Relaxed crystal structures

GdHfH4 (P4/mmm), relaxed in r2SCAN:
{"group": "P4/mmm", "cell": {"a": 3.438, "c": 5.178}, "sites": [["Gd", "1a", 0, 0, 0], ["Hf", "1d", 0.5, 0.5, 0.5], ["H", "4i", 0, 0.5, 0.2832]]}

TaVH4 (P4/mmm), relaxed in r2SCAN:
{"group": "P4/mmm", "cell": {"a": 3.094, "c": 4.398}, "sites": [["Ta", "1a", 0, 0, 0], ["V", "1d", 0.5, 0.5, 0.5], ["H", "4i", 0, 0.5, 0.2675]]}

VMoH4 (P4/mmm), no spin, relaxed in r2SCAN:
{"group": "P4/mmm", "cell": {"a": 3.041, "c": 4.294}, "sites": [["Mo", "1a", 0, 0, 0], ["V", "1d", 0.5, 0.5, 0.5], ["H", "4i", 0, 0.5, 0.2603]]}

TaVH4 (R-3m), relaxed in r2SCAN:
{"group": "R-3m", "cell": {"a": 3.109, "c": 15.4}, "sites": [["Ta", "3a", 0, 0, 0], ["V", "3b", 0, 0, 0.5], ["H", "6c", 0, 0, 0.1271], ["H", "6c", 0, 0, 0.3796]]}

TaVH4 (I41/amd), relaxed in r2SCAN:
{"group": "I4_1/amd", "origin": 1, "cell": {"a": 4.41, "c": 8.742}, "sites": [["Ta", "4a", 0, 0, 0], ["V", "4b", 0, 0, 0.5], ["H", "16f", 0.2618, 0.25, 0.125]]}

LiWH4 (I41/amd), relaxed in r2SCAN:
{"group": "I4_1/amd", "origin": 1, "cell": {"a": 4.474, "c": 8.11}, "sites": [["Li", "4a", 0, 0, 0], ["W", "4b", 0, 0, 0.5], ["H", "16f", 0.2575, 0.25, 0.125]]}

TiTaH4 (P4/mmm), relaxed in r2SCAN:
{"group": "P4/mmm", "cell": {"a": 3.158, "c": 4.439}, "sites": [["Ta", "1a", 0, 0, 0], ["Ti", "1d", 0.5, 0.5, 0.5], ["H", "4i", 0, 0.5, 0.254]]}

LiTaH4 (I41/amd), relaxed in r2SCAN:
{"group": "I4_1/amd", "origin": 1, "cell": {"a": 4.569, "c": 8.501}, "sites": [["Li", "4a", 0, 0, 0], ["Ta", "4b", 0, 0, 0.5], ["H", "16f", 0.2602, 0.25, 0.125]]}
